Orthorhombic LaSc2Si from first principles

This crystal was derived from LaZr2Sn (Cmcm; itself a constructed crystal) by replacing Sn by Si, then replacing Zr by Sc.

The geometry is from r2SCAN (500 eV cutoff) under symmetry constraints. Single-point runs followed with the hybrid HSE06. Values from PBEsol and the machine-learned potential PET-MAD-S 1.6 follow a separate relaxation.

Computing times, on virtual CPUs of a shared Intel Xeon server
Method | k-points | One run
r2SCAN | 9×9×9 | 2.2 min on 4 CPUs
PBEsol | 9×9×9 | 2.2 min on 2 CPUs
HSE06 | 9×9×9 | 2.7 min on 16 CPUs
HISS | 9×9×9 | 2.1 min on 16 CPUs
PET-MAD-S 1.6 | n/a | under 1 s on 1 CPU
One run is the wall time to compute the 8-atom cell from scratch, at fixed geometry with those k-points, plus any analysis of its bands, orbitals and charges, which differs between methods.

HSE06 tends to make a metal's bands too wide and its moments too large, so a GGA is often nearer to measurement. The density of states is a broadened average over interpolated bands, and can be 20% or more from the value at the Fermi level itself.

The crystal is orthorhombic (Cmcm). Its primitive cell in POSCAR format:
LaSc2Si
1.0
0 0 -4.4334
-4.322 0 0
-2.161 10.5987 0
Sc Si La
4 2 2
Direct
0.75 0.4338 0.1324
0.25 0.5662 0.8676
0.75 0.057 0.8861
0.25 0.943 0.1139
0.75 0.6491 0.7018
0.25 0.3509 0.2982
0.75 0.8054 0.3891
0.25 0.1946 0.6109

At 0 K, PET-MAD-S 1.6 finds no imaginary vibration in a supercell of 32 atoms.

Property | r2SCAN | HSE06 | PBEsol | PET-MAD-S 1.6
Formation energy (eV/atom) | −0.493 | n/a | −0.449 | −0.491
Volume per atom (Å³) | 25.39 | n/a | 24.17 | 25.29
Bulk modulus (GPa) | n/a | n/a | n/a | 58
Density of states within 0.4 eV of E_F (states/eV per atom) | 1.21 | 0.92 | 1.34 | n/a

It has no band gap in r2SCAN, and the states at the Fermi level are mainly Sc d and La d. It has none in HSE06 or HISS either.